Relaxed structures from a DFT study of interstitial H near the interface of SiO2 on Si(001) (model 2)

They can include metastable forms and reference structures, such as a clean host or a free molecule. Learned potentials proposed many of the starting structures, and made any amorphous part.

A periodic cell (H7O84Si167, charge -1), relaxed in r2SCAN:
258
Lattice="12.1738 0 0 0 12.1738 0 0.0833 -0.0539 29.9199" pbc="T T T"
H 12.136 8.178 0.037
Si 9.088 6.951 0.197
Si 7.043 10.755 0.536
O 7.883 7.958 0.623
Si 4.124 5.253 0.662
Si 0.951 0.418 0.812
O 8.599 5.588 0.922
O 3.884 6.809 1.032
H 3.543 1.242 1.098
Si 10.077 3.02 1.083
Si 11.184 7.756 1.08
O 2.063 11.431 1.123
Si 4.929 1.768 1.211
Si 0.042 4.1 1.211
Si 10.927 11.651 1.252
O 3.024 9.118 1.845
Si 7.343 8.841 1.922
Si 6.164 0.061 2.206
Si 8.75 4.6 2.226
Si 1.153 2.339 2.294
Si 4.756 3.766 2.364
Si 3.568 7.668 2.389
Si 2.538 10.572 2.436
Si 9.937 1.16 2.472
Si 12.078 6.072 2.454
Si 11.015 9.658 2.453
Si 6.759 4.272 3.53
Si 5.623 7.998 3.475
Si 7.949 0.665 3.628
Si 9.053 9.191 3.607
Si 4.373 11.5 3.604
Si 2.979 3.008 3.672
Si 1.827 6.695 3.676
Si 10.292 5.466 3.809
Si 0.663 10.225 3.811
Si 11.664 1.819 3.868
Si 6.149 6.131 4.881
Si 3.695 1.164 4.965
Si 7.326 2.478 4.985
Si 2.42 4.862 5.016
Si 9.663 7.355 5.035
Si 4.982 9.705 4.98
Si 8.516 10.995 5.008
Si 10.989 3.665 5.149
Si 0.075 12.109 5.112
Si 1.249 8.434 5.152
Si 5.504 1.827 6.35
Si 4.309 5.489 6.296
Si 1.914 0.567 6.407
Si 9.128 3.034 6.422
Si 0.65 4.302 6.447
Si 7.877 6.705 6.394
Si 11.526 7.893 6.425
Si 3.154 9.088 6.359
Si 6.728 10.358 6.395
Si 10.36 11.543 6.393
Si 6.117 0.004 7.737
Si 1.282 2.43 7.73
Si 4.896 3.666 7.708
Si 3.691 7.273 7.734
Si 2.528 10.907 7.731
Si 9.75 1.19 7.756
Si 8.515 4.874 7.759
Si 12.156 6.094 7.811
Si 7.293 8.529 7.763
Si 10.947 9.731 7.773
Si 11.619 1.839 9.047
Si 0.686 10.294 9.04
Si 7.939 0.582 9.114
Si 3.082 3.045 9.107
Si 6.7 4.251 9.119
Si 1.843 6.721 9.117
Si 5.469 7.919 9.126
Si 9.119 9.118 9.124
Si 4.302 11.57 9.115
Si 10.331 5.463 9.152
Si 0.39 0.074 10.217
Si 2.448 4.876 10.447
Si 3.718 1.22 10.483
Si 7.317 2.393 10.464
Si 10.956 3.598 10.464
Si 6.094 6.097 10.472
Si 9.718 7.31 10.492
Si 1.206 8.53 10.509
Si 4.838 9.743 10.488
Si 8.443 10.912 10.497
H 11.296 11.783 11.211
Si 9.129 2.959 11.816
Si 0.609 4.251 11.787
Si 4.269 5.481 11.818
Si 1.942 0.589 11.867
Si 5.523 1.799 11.867
Si 7.899 6.722 11.856
Si 11.528 7.936 11.861
Si 3.016 9.174 11.864
Si 6.647 10.344 11.858
Si 10.021 11.384 12.134
Si 1.236 2.43 13.132
Si 8.487 4.818 13.094
Si 12.107 6.061 13.135
Si 3.667 7.328 13.148
Si 4.895 3.65 13.172
Si 7.331 8.581 13.231
Si 9.633 1.161 13.287
Si 2.404 10.933 13.345
Si 6.016 12.124 13.272
Si 10.931 9.647 13.403
Si 11.584 1.783 14.448
Si 1.78 6.731 14.39
Si 3.069 3.025 14.495
Si 6.723 4.26 14.531
Si 10.248 5.428 14.473
Si 5.5 7.936 14.524
Si 7.807 0.532 14.658
Si 9.088 9.123 14.755
Si 0.578 10.34 14.774
Si 4.238 11.492 14.751
Si 2.518 4.963 15.692
Si 10.945 3.591 15.774
Si 6.323 6.174 15.84
Si 7.348 2.463 15.9
Si 9.358 7.08 15.917
Si 12.127 0.138 16.022
Si 3.646 1.274 15.966
Si 1.131 8.339 15.991
Si 4.838 9.556 16.117
Si 8.458 10.977 16.18
O 7.832 6.599 16.495
Si 0.584 4.467 16.946
Si 4.188 6.008 17.046
Si 11.462 7.268 17.15
Si 5.522 1.991 17.23
Si 9.329 2.599 17.194
Si 10.076 0.272 17.255
Si 1.774 0.901 17.346
Si 3.19 8.21 17.296
O 12.119 5.839 17.616
Si 6.721 9.941 17.556
O 5.227 3.29 18.166
H 2.144 11.947 18.239
O 6.018 0.833 18.254
Si 1.409 2.983 18.511
O 11.311 8.05 18.564
O 9.148 3.366 18.665
Si 4.197 4.395 18.739
O 2.997 8.529 18.906
Si 6.003 11.595 19.023
O 2.805 3.626 19.091
O 9.893 10.158 19.184
Si 7.248 8.382 19.364
Si 10.47 11.654 19.408
O 6.231 7.101 19.506
O 8.806 7.848 19.461
Si 10.22 8.638 19.573
O 4.505 11.379 19.62
O 0.388 2.871 19.772
O 12.039 11.673 19.877
O 4.809 4.942 20.136
Si 8.882 3.207 20.256
O 7.038 11.689 20.275
O 7.864 1.979 20.503
Si 2.926 8.343 20.512
H 7.007 9.188 20.584
O 9.624 0.069 20.666
Si 5.35 6.364 20.67
O 2.31 0.05 20.811
O 1.427 7.92 20.95
Si 8.094 0.468 21.031
O 10.27 2.888 21.021
O 8.214 4.507 20.964
O 4.061 7.292 21.025
O 10.951 8.669 21.008
Si 3.635 11.288 20.972
Si 11.861 2.733 21.21
O 3.217 9.756 21.225
Si 0.735 12.1 21.187
Si 12.184 7.908 21.731
O 0.136 1.296 21.799
O 11.709 6.368 21.797
O 6.289 5.997 21.95
O 4.548 11.741 22.219
O 0.143 3.846 22.272
Si 7.33 4.795 22.305
O 0.664 10.96 22.306
H 7.911 0.357 22.48
O 6.591 3.416 22.757
Si 12.019 5.277 22.934
O 0.113 8.615 23.198
O 8.255 5.235 23.567
Si 12.227 10.194 23.572
O 1.161 5.786 23.701
Si 4.596 0.015 23.763
O 4.962 1.581 23.759
O 10.718 10.746 23.787
O 10.827 5.283 24.007
Si 6.116 2.642 24.101
O 3.141 11.915 24.416
Si 9.429 4.786 24.598
O 5.711 11.396 24.608
O 9.541 3.171 24.704
O 7.329 1.845 24.837
O 8.209 10.644 24.754
O 6.33 8.88 24.942
O 0.97 10.482 24.883
O 3.25 5.232 24.999
O 5.627 6.353 24.961
Si 9.729 11.095 25.019
O 5.497 3.747 25.092
O 9.67 0.537 25.223
Si 1.664 5.41 25.175
Si 6.731 10.395 25.337
Si 8.838 1.914 25.435
Si 4.751 5.103 25.502
Si 2.395 10.975 25.492
O 0.99 3.983 25.593
Si 6.064 7.606 25.881
O 3.33 9.71 25.873
O 9.21 5.456 26.058
O 1.291 6.631 26.178
O 10.305 10.177 26.216
O 2.939 2.476 26.524
O 7.402 7.257 26.718
O 0.476 1.56 26.799
Si 1.401 2.916 26.752
O 4.873 7.912 26.929
O 2.167 11.755 26.885
O 8.792 2.241 27.012
O 6.68 10.543 26.965
O 4.728 5.165 27.117
H 3.643 2.628 27.165
Si 8.292 6.024 27.265
Si 3.746 9.004 27.282
O 12.03 8.509 27.479
Si 1.104 7.436 27.576
Si 11.136 9.879 27.562
Si 0.915 0.237 27.664
O 7.308 4.816 27.737
O 12.013 11.218 27.826
O 2.437 8.303 27.918
O 5.441 2.917 28.065
O 1.169 3.696 28.13
Si 5.777 4.51 28.145
O 5.523 0.301 28.249
O 4.431 10.064 28.309
Si 5.851 10.873 28.353
O 9.296 0.158 28.483
Si 8.894 1.728 28.528
O 9.176 6.577 28.507
O 0.936 6.278 28.712
O 10.017 9.793 28.753
Si 5.877 1.679 29.035
O 1.281 0.752 29.156
O 7.472 1.834 29.281
Si 1.329 4.789 29.291
O 9.897 2.656 29.387
O 5.511 5.125 29.603
Si 9.406 11.102 29.58
O 2.902 4.727 29.738

A periodic cell (H7O84Si167, charge -1), relaxed in r2SCAN:
258
Lattice="12.1738 0 0 0 12.1738 0 0.0833 -0.0539 29.9199" pbc="T T T"
H 12.108 8.19 0.042
Si 9.067 6.95 0.208
Si 7.029 10.747 0.545
Si 4.105 5.246 0.669
O 7.844 7.929 0.654
Si 0.937 0.412 0.821
O 8.606 5.571 0.918
H 3.527 1.23 1.103
Si 10.062 3.01 1.096
O 3.863 6.798 1.053
Si 11.161 7.761 1.088
O 2.049 11.425 1.135
Si 4.911 1.757 1.22
Si 0.025 4.099 1.223
Si 10.911 11.645 1.261
Si 7.315 8.835 1.94
O 2.999 9.104 1.867
Si 6.146 0.053 2.217
Si 8.734 4.593 2.232
Si 1.137 2.337 2.3
Si 4.733 3.757 2.369
Si 3.545 7.654 2.411
Si 2.521 10.564 2.448
Si 9.921 1.151 2.485
Si 12.059 6.077 2.457
Si 10.992 9.656 2.467
Si 6.735 4.27 3.531
Si 5.587 8.004 3.51
Si 7.93 0.66 3.641
Si 9.027 9.186 3.619
Si 4.353 11.496 3.622
Si 2.961 2.999 3.687
Si 1.799 6.683 3.701
Si 10.278 5.466 3.814
Si 0.646 10.22 3.819
Si 11.65 1.812 3.877
Si 6.128 6.124 4.893
Si 3.694 1.165 4.99
Si 7.295 2.477 4.99
Si 2.389 4.841 5.046
Si 9.637 7.349 5.046
Si 4.952 9.721 5.029
Si 8.48 10.985 5.02
Si 0.063 12.1 5.124
Si 10.975 3.664 5.151
Si 1.225 8.433 5.17
Si 4.288 5.478 6.304
Si 1.903 0.563 6.422
Si 5.504 1.8 6.38
Si 9.108 3.038 6.402
Si 7.852 6.7 6.404
Si 11.502 7.889 6.433
Si 3.107 9.1 6.406
Si 6.696 10.398 6.437
Si 10.34 11.529 6.377
Si 0.622 4.266 6.486
Si 9.775 1.2 7.7
Si 4.883 3.656 7.705
Si 3.679 7.271 7.745
Si 6.218 0.058 7.829
Si 1.256 2.396 7.779
Si 8.499 4.867 7.765
Si 12.141 6.086 7.814
Si 7.271 8.534 7.757
Si 10.934 9.729 7.782
Si 2.5 10.925 7.785
Si 11.576 1.767 9.109
Si 3.076 3.037 9.11
Si 6.668 4.267 9.12
Si 1.831 6.709 9.121
Si 5.461 7.927 9.133
Si 9.102 9.091 9.119
Si 0.626 10.33 9.113
Si 4.332 11.59 9.099
Si 10.323 5.45 9.155
Si 8.179 0.665 9.306
H 9.485 1.103 10.301
Si 3.658 1.194 10.485
Si 7.24 2.439 10.489
Si 10.935 3.585 10.455
Si 2.439 4.867 10.455
Si 6.094 6.111 10.476
Si 9.725 7.3 10.489
Si 1.217 8.528 10.505
Si 4.855 9.768 10.484
Si 8.521 10.873 10.516
Si 12.176 12.123 10.505
Si 9.108 2.943 11.795
Si 0.591 4.242 11.78
Si 4.269 5.48 11.816
Si 6.678 10.343 11.849
Si 1.846 0.553 11.862
Si 5.454 1.797 11.871
Si 7.909 6.721 11.859
Si 11.539 7.932 11.857
Si 3.036 9.183 11.861
Si 10.349 11.486 11.869
Si 1.239 2.43 13.131
Si 8.507 4.811 13.09
Si 12.117 6.061 13.129
Si 3.681 7.332 13.14
Si 9.698 1.123 13.2
Si 4.89 3.657 13.185
Si 7.343 8.587 13.229
Si 10.983 9.716 13.329
Si 2.423 10.939 13.346
Si 6.032 12.124 13.256
Si 11.584 1.785 14.442
Si 1.794 6.732 14.379
Si 3.066 3.034 14.5
Si 6.741 4.263 14.526
Si 10.263 5.43 14.47
Si 5.512 7.941 14.518
Si 7.866 0.514 14.599
Si 9.136 9.154 14.707
Si 4.265 11.494 14.743
Si 0.598 10.332 14.772
Si 2.53 4.975 15.694
Si 10.964 3.594 15.77
Si 6.348 6.187 15.823
Si 7.391 2.439 15.853
Si 9.395 7.108 15.881
Si 12.146 0.137 16.012
Si 3.661 1.276 15.956
Si 1.155 8.338 15.981
Si 4.852 9.559 16.114
Si 8.483 10.976 16.153
O 7.861 6.643 16.45
Si 0.598 4.477 16.949
Si 4.215 6.019 17.034
Si 11.478 7.279 17.138
Si 10.097 0.269 17.244
Si 5.557 1.979 17.196
Si 9.347 2.597 17.181
Si 1.79 0.901 17.339
Si 3.206 8.211 17.291
Si 6.743 9.944 17.54
O 12.11 5.841 17.613
O 5.295 3.311 18.099
H 2.156 11.949 18.237
O 6.021 0.836 18.25
Si 1.445 2.987 18.502
O 11.334 8.07 18.549
O 9.138 3.366 18.648
Si 4.248 4.389 18.703
O 2.998 8.525 18.902
O 2.868 3.599 19.05
Si 6.019 11.594 19.014
O 9.896 10.158 19.185
Si 7.271 8.383 19.349
O 8.826 7.84 19.441
Si 10.481 11.653 19.401
O 6.251 7.105 19.497
Si 10.236 8.638 19.561
O 4.526 11.364 19.621
O 0.452 2.899 19.787
O 12.052 11.668 19.867
O 4.858 4.924 20.107
Si 8.897 3.205 20.243
O 7.056 11.691 20.265
O 7.881 1.979 20.504
Si 2.937 8.327 20.506
H 7.039 9.191 20.57
O 9.641 0.07 20.662
Si 5.371 6.353 20.652
O 2.323 0.026 20.806
Si 8.11 0.466 21.026
O 10.299 2.883 20.979
O 8.236 4.5 20.97
O 4.069 7.264 21.003
O 1.439 7.908 20.954
O 10.964 8.661 20.997
Si 3.651 11.27 20.97
Si 11.886 2.736 21.202
O 3.239 9.735 21.224
Si 0.746 12.092 21.178
Si 12.192 7.902 21.73
O 0.155 1.295 21.784
O 11.712 6.362 21.803
O 6.303 5.991 21.939
O 4.553 11.727 22.224
O 0.135 3.839 22.289
Si 7.339 4.788 22.302
O 0.659 10.958 22.302
H 7.924 0.351 22.475
O 6.594 3.412 22.754
Si 12.015 5.274 22.944
O 0.114 8.613 23.195
O 8.253 5.229 23.574
Si 12.223 10.192 23.568
O 1.156 5.782 23.713
Si 4.595 0.011 23.766
O 4.963 1.577 23.756
O 10.713 10.741 23.789
O 10.822 5.286 24.017
Si 6.115 2.639 24.097
O 3.138 11.915 24.419
Si 9.425 4.785 24.608
O 5.707 11.397 24.62
O 9.541 3.17 24.717
O 7.327 1.843 24.837
O 8.204 10.64 24.762
O 6.321 8.879 24.948
O 0.964 10.484 24.88
O 3.242 5.22 25.01
O 5.614 6.352 24.959
Si 9.725 11.092 25.022
O 5.493 3.743 25.088
O 9.666 0.534 25.227
Si 1.657 5.402 25.186
Si 6.725 10.392 25.345
Si 8.835 1.911 25.442
Si 4.747 5.098 25.503
Si 2.387 10.976 25.493
O 0.981 3.975 25.602
Si 6.051 7.603 25.883
O 3.319 9.708 25.876
O 9.2 5.455 26.068
O 1.284 6.621 26.192
O 10.3 10.174 26.22
O 2.921 2.463 26.558
O 7.385 7.25 26.722
O 0.459 1.555 26.811
Si 1.383 2.912 26.767
O 4.858 7.908 26.93
O 2.154 11.753 26.887
O 8.782 2.233 27.021
O 6.673 10.538 26.975
O 4.728 5.16 27.119
H 3.628 2.646 27.187
Si 8.28 6.024 27.274
Si 3.734 9.001 27.284
O 12.018 8.503 27.485
Si 1.092 7.432 27.585
Si 11.125 9.874 27.568
Si 0.904 0.231 27.672
O 7.303 4.814 27.753
O 12.004 11.211 27.838
O 2.425 8.302 27.923
O 5.431 2.916 28.077
O 1.138 3.697 28.141
Si 5.77 4.508 28.155
O 5.514 0.296 28.258
O 4.421 10.059 28.312
Si 5.841 10.868 28.36
O 9.281 0.151 28.492
Si 8.881 1.722 28.537
O 9.157 6.589 28.516
O 0.921 6.28 28.727
O 10.003 9.788 28.757
Si 5.865 1.675 29.045
O 1.27 0.744 29.165
O 7.46 1.83 29.291
Si 1.31 4.788 29.301
O 9.884 2.648 29.4
O 5.493 5.126 29.611
Si 9.393 11.095 29.588
O 2.886 4.723 29.737

A periodic cell (H7O84Si167, charge -1), relaxed in r2SCAN:
258
Lattice="12.1738 0 0 0 12.1738 0 0.0833 -0.0539 29.9199" pbc="T T T"
H 12.097 8.179 0.047
Si 9.053 6.954 0.209
Si 7.014 10.749 0.534
O 7.833 7.94 0.647
Si 4.077 5.236 0.654
Si 0.91 0.411 0.81
O 8.582 5.577 0.914
O 3.812 6.783 1.044
H 3.499 1.213 1.067
Si 10.039 3.014 1.08
Si 11.146 7.759 1.091
O 2.015 11.418 1.125
Si 4.88 1.747 1.195
Si 12.171 4.104 1.212
Si 10.888 11.646 1.251
Si 7.296 8.842 1.934
O 2.951 9.094 1.86
Si 6.122 0.053 2.203
Si 8.71 4.59 2.222
Si 1.103 2.338 2.283
Si 4.704 3.743 2.348
Si 3.509 7.647 2.401
Si 2.486 10.559 2.438
Si 9.896 1.155 2.47
Si 12.034 6.07 2.461
Si 10.971 9.659 2.46
Si 6.706 4.259 3.503
Si 5.562 7.997 3.483
Si 7.905 0.66 3.625
Si 9.007 9.185 3.612
Si 4.324 11.493 3.597
Si 2.922 3.002 3.66
Si 1.774 6.676 3.705
Si 10.248 5.459 3.811
Si 0.615 10.222 3.823
Si 11.621 1.813 3.866
Si 6.094 6.107 4.849
Si 3.636 1.165 4.943
Si 7.282 2.48 4.969
Si 2.369 4.832 5.043
Si 9.618 7.347 5.033
Si 4.917 9.711 4.995
Si 8.467 10.992 5.003
Si 10.946 3.658 5.148
Si 0.026 12.106 5.125
Si 1.198 8.432 5.168
Si 5.439 1.838 6.303
Si 4.273 5.474 6.294
Si 1.872 0.561 6.412
Si 9.088 3.03 6.416
Si 7.818 6.673 6.357
Si 11.478 7.889 6.435
Si 3.086 9.095 6.399
Si 6.681 10.356 6.387
Si 10.312 11.536 6.398
Si 0.594 4.266 6.481
Si 6.048 0.026 7.689
Si 4.869 3.659 7.703
Si 3.664 7.265 7.738
Si 7.243 8.497 7.719
Si 9.731 1.195 7.755
Si 1.239 2.397 7.77
Si 8.488 4.871 7.755
Si 12.129 6.09 7.814
Si 10.925 9.732 7.783
Si 2.466 10.922 7.774
Si 7.854 0.625 9.034
Si 11.576 1.773 9.121
Si 3.066 3.037 9.111
Si 6.677 4.247 9.117
Si 1.82 6.714 9.118
Si 5.451 7.912 9.121
Si 9.067 9.059 9.053
Si 0.607 10.328 9.117
Si 4.288 11.572 9.116
Si 10.307 5.46 9.151
Si 8.147 10.842 10.193
Si 0.111 -0.015 10.517
Si 3.702 1.218 10.489
Si 7.304 2.397 10.462
Si 10.956 3.605 10.462
Si 2.447 4.876 10.453
Si 6.094 6.097 10.463
Si 9.716 7.32 10.493
Si 1.202 8.53 10.511
Si 4.828 9.741 10.484
H 9.485 11.129 11.174
Si 9.139 2.953 11.81
Si 0.615 4.253 11.793
Si 4.28 5.481 11.815
Si 7.907 6.722 11.849
Si 6.62 10.338 11.845
Si 1.911 0.583 11.887
Si 5.514 1.797 11.866
Si 11.54 7.936 11.861
Si 3.013 9.174 11.87
Si 10.703 11.587 12.125
Si 1.269 2.451 13.148
Si 8.521 4.821 13.092
Si 12.146 6.074 13.136
Si 3.705 7.337 13.141
Si 4.922 3.661 13.178
Si 7.379 8.603 13.218
Si 9.751 1.179 13.269
Si 6.055 12.129 13.264
Si 11.07 9.681 13.409
Si 2.447 10.945 13.355
Si 1.827 6.741 14.391
Si 11.637 1.825 14.493
Si 3.103 3.046 14.509
Si 6.763 4.265 14.53
Si 10.294 5.428 14.469
Si 5.544 7.956 14.509
Si 7.89 0.508 14.604
Si 9.162 9.166 14.71
Si 0.664 10.337 14.821
Si 4.293 11.498 14.752
Si 2.564 4.984 15.71
Si 11.003 3.63 15.818
Si 6.385 6.2 15.818
Si 7.419 2.44 15.854
Si 9.434 7.111 15.877
Si 12.178 0.149 16.041
Si 3.688 1.282 15.964
Si 1.219 8.344 16.008
Si 4.888 9.562 16.119
Si 8.515 10.984 16.166
O 7.897 6.654 16.446
Si 0.633 4.508 16.989
Si 4.264 6.023 17.039
Si 11.526 7.305 17.139
Si 5.587 1.98 17.202
Si 9.37 2.611 17.192
Si 10.123 0.282 17.261
Si 3.257 8.204 17.307
Si 1.822 0.92 17.36
Si 6.774 9.952 17.547
O 12.169 5.885 17.654
O 5.337 3.313 18.105
O 6.045 0.837 18.258
H 2.193 11.972 18.26
Si 1.485 3.006 18.525
O 11.356 8.135 18.523
O 9.135 3.375 18.656
Si 4.295 4.395 18.709
O 3.039 8.524 18.914
Si 6.041 11.597 19.024
O 2.914 3.61 19.062
O 9.885 10.175 19.217
O 8.859 7.835 19.427
Si 7.306 8.39 19.351
Si 10.49 11.664 19.419
O 6.274 7.124 19.506
Si 10.255 8.653 19.558
O 4.546 11.364 19.628
O 0.501 2.914 19.816
O 12.063 11.671 19.873
O 4.904 4.932 20.112
Si 8.912 3.211 20.253
O 7.075 11.698 20.277
O 7.894 1.989 20.523
Si 2.962 8.326 20.517
H 7.094 9.2 20.575
O 9.658 0.09 20.68
Si 5.401 6.365 20.661
O 2.337 0.024 20.81
Si 8.124 0.476 21.042
O 10.325 2.884 20.965
O 8.263 4.507 20.987
O 4.092 7.263 21.017
O 1.462 7.904 20.957
O 10.99 8.656 20.989
Si 3.668 11.271 20.976
Si 11.907 2.738 21.215
O 3.259 9.736 21.235
Si 0.761 12.092 21.184
Si 12.212 7.896 21.728
O 0.171 1.293 21.792
O 11.727 6.357 21.799
O 6.333 6.01 21.947
O 4.566 11.734 22.229
O 0.135 3.834 22.315
Si 7.354 4.794 22.311
O 0.671 10.954 22.302
H 7.935 0.355 22.49
O 6.589 3.423 22.747
Si 12.02 5.278 22.952
O 0.125 8.609 23.193
O 8.257 5.222 23.593
Si 12.228 10.188 23.566
O 1.163 5.79 23.713
Si 4.599 0.019 23.771
O 4.964 1.585 23.759
O 10.716 10.735 23.78
O 10.825 5.303 24.023
Si 6.122 2.646 24.092
O 3.139 11.921 24.419
Si 9.437 4.785 24.62
O 5.709 11.405 24.626
O 9.564 3.169 24.721
O 7.342 1.848 24.812
O 8.205 10.644 24.752
O 5.609 6.357 24.947
O 6.323 8.882 24.939
O 0.964 10.486 24.879
O 3.247 5.207 25.003
Si 9.727 11.089 25.014
O 5.509 3.748 25.091
O 9.674 0.532 25.219
Si 1.663 5.399 25.184
Si 6.728 10.393 25.341
Si 8.844 1.91 25.432
Si 4.752 5.099 25.497
Si 2.388 10.979 25.491
O 0.983 3.971 25.59
Si 6.051 7.605 25.873
O 3.319 9.71 25.869
O 9.209 5.447 26.081
O 1.293 6.615 26.193
O 10.298 10.167 26.21
O 2.91 2.467 26.586
O 7.387 7.246 26.708
O 0.451 1.55 26.795
Si 1.367 2.912 26.765
O 4.861 7.913 26.922
O 2.151 11.753 26.886
O 8.767 2.227 27.01
O 6.678 10.531 26.97
O 4.731 5.171 27.111
H 3.615 2.674 27.21
Si 8.279 6.025 27.276
Si 3.734 9.002 27.277
O 12.018 8.502 27.479
Si 1.093 7.432 27.583
Si 11.12 9.87 27.561
Si 0.895 0.231 27.662
O 7.3 4.819 27.762
O 11.996 11.209 27.828
O 2.426 8.303 27.918
O 5.424 2.924 28.07
O 1.086 3.702 28.129
O 5.512 0.299 28.23
Si 5.764 4.515 28.154
O 4.418 10.063 28.303
Si 5.838 10.872 28.349
O 9.264 0.145 28.479
Si 8.867 1.716 28.526
O 9.151 6.598 28.516
O 0.914 6.285 28.727
O 9.995 9.785 28.747
Si 5.853 1.674 29.029
O 1.251 0.748 29.156
O 7.447 1.829 29.283
Si 1.287 4.786 29.292
O 9.874 2.641 29.384
O 5.474 5.134 29.607
Si 9.378 11.091 29.576
O 2.868 4.703 29.709
